Relaxed surfaces of Mg2Mn3O8 (P63mc)

Miller indices refer to the conventional cell with roughly a = 5.7 Å, c = 9.3 Å. A slab's termination, or an adsorbate's site, needn't be the most stable one. Unless it was free, the lattice is the bulk crystal's, which may come from another functional.

A (10-10) slab with OH added as an adsorbate (1 H, 8 Mg, 12 Mn and 33 O atoms, net moment 33 μB), relaxed in r2SCAN+U with the first 15 atoms held:
54
Lattice="5.7507 0 0 0 9.2542 0 0 0 24.0977" pbc="T T F"
O 4.199 0.13 6.196
O 1.503 0.223 6.279
O 2.945 2.551 6.784
O 5.68 2.562 6.821
Mn 2.835 8.294 6.938
Mg 5.71 8.275 6.863
Mn 4.334 1.452 7.475
Mn 1.442 1.691 7.477
Mg 4.171 3.999 7.516
O 1.436 7.15 7.453
O 4.217 7.197 7.532
O 0.048 0.52 8.222
O 2.854 0.593 8.403
O 5.6 5.109 8.422
O 2.871 5.135 8.49
Mn 1.432 6.171 9.025
O 1.498 2.551 9.104
O 4.241 2.602 9.077
Mn 4.211 6.238 9.126
O 2.779 7.204 9.84
O 5.717 7.242 9.933
Mn 2.881 1.628 9.974
Mg 0.01 3.66 9.994
Mg 0.05 9.221 10.057
O 1.248 5.177 10.701
O 4.454 5.172 10.756
O 1.642 0.52 10.946
O 4.167 0.54 10.87
O 2.864 2.63 11.604
Mn 5.736 6.277 11.609
Mg 2.887 8.316 11.636
O 0.107 2.549 11.671
Mg 2.84 4.606 11.66
Mn 4.398 1.669 12.422
O 4.306 7.125 12.541
O 1.322 7.326 12.478
Mn 1.419 1.568 12.556
O 2.994 0.592 13.188
O 5.674 0.615 13.205
O 0.072 5.393 13.262
O 2.754 5.328 13.483
O 4.423 2.931 13.762
O 1.441 2.634 14.069
Mn 1.434 6.481 14.1
Mn 4.299 6.337 14.229
Mn 0.105 3.805 14.534
Mg 4.189 9.24 14.686
O 2.993 7.4 14.831
O 5.59 7.387 14.845
Mg 3.016 3.289 15.057
O 1.468 4.87 15.34
O 4.429 4.951 15.298
O 3.725 1.527 15.934
H 3.557 1.313 16.854

A (10-10) slab with OH added as an adsorbate (1 H, 8 Mg, 12 Mn and 33 O atoms, net moment 37 μB), relaxed in r2SCAN+U with the first 15 atoms held:
54
Lattice="5.7507 0 0 0 9.2542 0 0 0 24.0977" pbc="T T F"
O 4.199 0.13 6.196
O 1.503 0.223 6.279
O 2.945 2.551 6.784
O 5.68 2.562 6.821
Mn 2.835 8.294 6.938
Mg 5.71 8.275 6.863
Mn 4.334 1.452 7.475
Mn 1.442 1.691 7.477
Mg 4.171 3.999 7.516
O 1.436 7.15 7.453
O 4.217 7.197 7.532
O 0.048 0.52 8.222
O 2.854 0.593 8.403
O 5.6 5.109 8.422
O 2.871 5.135 8.49
Mn 1.423 6.158 9.016
O 1.499 2.551 9.114
O 4.242 2.609 9.079
Mn 4.213 6.234 9.124
O 2.771 7.195 9.825
O 5.726 7.228 9.937
Mn 2.893 1.634 9.982
Mg 5.747 3.635 10.019
Mg 0.06 9.201 10.059
O 1.228 5.141 10.659
O 4.444 5.169 10.742
O 1.652 0.536 10.933
O 4.181 0.556 10.856
Mg 2.814 4.6 11.576
Mn 5.742 6.242 11.613
Mg 2.876 8.268 11.574
O 2.898 2.618 11.675
O 0.098 2.577 11.776
Mn 4.41 1.601 12.466
O 1.379 7.201 12.451
O 4.379 7.213 12.509
Mn 1.45 1.538 12.572
O 0.004 0.499 13.08
O 3.021 0.483 13.165
O 0.071 5.219 13.23
O 2.808 5.12 13.434
O 4.414 2.501 14.097
Mn 4.319 6.083 14.115
Mn 1.47 6.363 14.072
Mg 4.457 8.628 14.081
O 1.418 2.536 14.154
Mn 0.005 3.625 14.677
Mg 2.937 3.573 14.719
O 2.984 7.193 14.792
O 5.698 7.194 14.797
O 4.42 4.756 15.394
O 1.17 4.947 15.637
O 2.146 4.282 16.5
H 2.834 4.971 16.617

A (10-10) slab with OH added as an adsorbate (1 H, 8 Mg, 12 Mn and 33 O atoms, net moment 37 μB), relaxed in r2SCAN+U with the first 15 atoms held:
54
Lattice="5.7507 0 0 0 9.2542 0 0 0 24.0977" pbc="T T F"
O 4.199 0.13 6.196
O 1.503 0.223 6.279
O 2.945 2.551 6.784
O 5.68 2.562 6.821
Mn 2.835 8.294 6.938
Mg 5.71 8.275 6.863
Mn 4.334 1.452 7.475
Mn 1.442 1.691 7.477
Mg 4.171 3.999 7.516
O 1.436 7.15 7.453
O 4.217 7.197 7.532
O 0.048 0.52 8.222
O 2.854 0.593 8.403
O 5.6 5.109 8.422
O 2.871 5.135 8.49
Mn 1.423 6.159 9.016
O 1.498 2.55 9.116
O 4.243 2.607 9.081
Mn 4.213 6.235 9.123
O 2.772 7.197 9.825
O 5.724 7.23 9.933
Mn 2.893 1.632 9.983
Mg 5.746 3.636 10.022
Mg 0.059 9.203 10.059
O 1.229 5.144 10.66
O 4.442 5.171 10.74
O 1.65 0.536 10.935
O 4.183 0.558 10.864
Mg 2.816 4.597 11.578
Mn 5.742 6.246 11.608
Mg 2.874 8.269 11.576
O 2.896 2.616 11.671
O 0.095 2.586 11.789
O 1.372 7.213 12.442
Mn 4.403 1.609 12.476
O 4.38 7.214 12.518
Mn 1.453 1.54 12.576
O 5.75 0.516 13.106
O 3.019 0.485 13.167
O 0.065 5.224 13.218
O 2.817 5.124 13.434
O 1.446 2.548 14.145
O 4.379 2.526 14.103
Mn 4.312 6.092 14.12
Mn 1.465 6.366 14.064
Mg 4.454 8.631 14.087
Mn 0.01 3.621 14.624
Mg 2.929 3.643 14.792
O 2.986 7.214 14.769
O 5.695 7.183 14.818
O 4.463 4.755 15.437
O 1.379 4.851 15.487
H 0.018 5.356 16.654
O 0.973 5.177 16.822

A (10-10) slab with OH added as an adsorbate (1 H, 8 Mg, 12 Mn and 33 O atoms, net moment 35 μB), relaxed in r2SCAN+U with the first 15 atoms held:
54
Lattice="5.7507 0 0 0 9.2542 0 0 0 24.0977" pbc="T T F"
O 4.199 0.13 6.196
O 1.503 0.223 6.279
O 2.945 2.551 6.784
O 5.68 2.562 6.821
Mn 2.835 8.294 6.938
Mg 5.71 8.275 6.863
Mn 4.334 1.452 7.475
Mn 1.442 1.691 7.477
Mg 4.171 3.999 7.516
O 1.436 7.15 7.453
O 4.217 7.197 7.532
O 0.048 0.52 8.222
O 2.854 0.593 8.403
O 5.6 5.109 8.422
O 2.871 5.135 8.49
Mn 1.424 6.163 9.02
O 1.5 2.547 9.109
O 4.242 2.607 9.074
Mn 4.212 6.239 9.125
O 2.772 7.197 9.832
Mn 2.895 1.626 9.98
Mg -0.001 3.645 9.994
O 5.727 7.231 9.954
Mg 0.058 9.218 10.065
O 1.223 5.148 10.667
O 4.442 5.185 10.745
O 1.657 0.525 10.945
O 4.181 0.561 10.872
O 2.897 2.633 11.626
Mg 2.815 4.602 11.582
Mn 5.735 6.241 11.622
Mg 2.882 8.283 11.594
O 0.103 2.572 11.699
Mn 4.413 1.665 12.462
O 1.379 7.178 12.471
O 4.402 7.263 12.518
Mn 1.449 1.594 12.553
O 0.003 0.591 13.137
O 3.033 0.561 13.195
O 0.023 5.226 13.255
O 2.838 5.204 13.406
O 1.434 2.705 14.012
O 4.409 2.75 13.961
Mn 4.297 6.135 14.134
Mn 1.437 6.368 14.139
Mg 4.463 8.699 14.104
Mn 0.033 3.717 14.735
Mg 2.909 3.703 14.797
O 5.692 7.24 14.809
O 2.951 7.256 14.771
O 1.38 4.943 15.342
O 4.43 4.838 15.437
O 0.1 2.794 16.288
H 5.553 3.42 16.962

A (10-10) slab (8 Mg, 12 Mn and 32 O atoms, net moment 36 μB), relaxed in r2SCAN+U with the first 15 atoms held:
52
Lattice="5.7507 0 0 0 9.2542 0 0 0 24.0977" pbc="T T F"
O 4.199 0.13 6.196
O 1.503 0.223 6.279
O 2.945 2.551 6.784
O 5.68 2.562 6.821
Mn 2.835 8.294 6.938
Mg 5.71 8.275 6.863
Mn 4.334 1.452 7.475
Mn 1.442 1.691 7.477
Mg 4.171 3.999 7.516
O 1.436 7.15 7.453
O 4.217 7.197 7.532
O 0.048 0.52 8.222
O 2.854 0.593 8.403
O 5.6 5.109 8.422
O 2.871 5.135 8.49
Mn 1.421 6.161 9.016
O 1.499 2.543 9.121
O 4.242 2.605 9.083
Mn 4.213 6.237 9.122
O 2.771 7.195 9.828
O 5.726 7.234 9.931
Mn 2.896 1.621 9.989
Mg 5.747 3.631 10.021
Mg 0.062 9.208 10.058
O 1.222 5.144 10.659
O 4.443 5.177 10.735
O 1.657 0.517 10.942
O 4.186 0.553 10.868
Mg 2.815 4.581 11.547
Mn 5.733 6.248 11.612
Mg 2.88 8.259 11.583
O 2.902 2.607 11.673
O 0.107 2.57 11.779
Mn 4.415 1.608 12.486
O 1.38 7.167 12.48
O 4.385 7.23 12.519
Mn 1.458 1.532 12.584
O 0.007 0.503 13.108
O 3.028 0.481 13.178
O 0.025 5.22 13.198
O 2.828 5.14 13.387
O 1.447 2.52 14.146
O 4.414 2.554 14.087
Mn 4.291 6.078 14.128
Mn 1.431 6.319 14.125
Mg 4.456 8.627 14.089
Mn 0.049 3.668 14.649
Mg 2.926 3.638 14.746
O 2.951 7.186 14.783
O 5.685 7.178 14.816
O 1.382 4.851 15.327
O 4.438 4.755 15.403
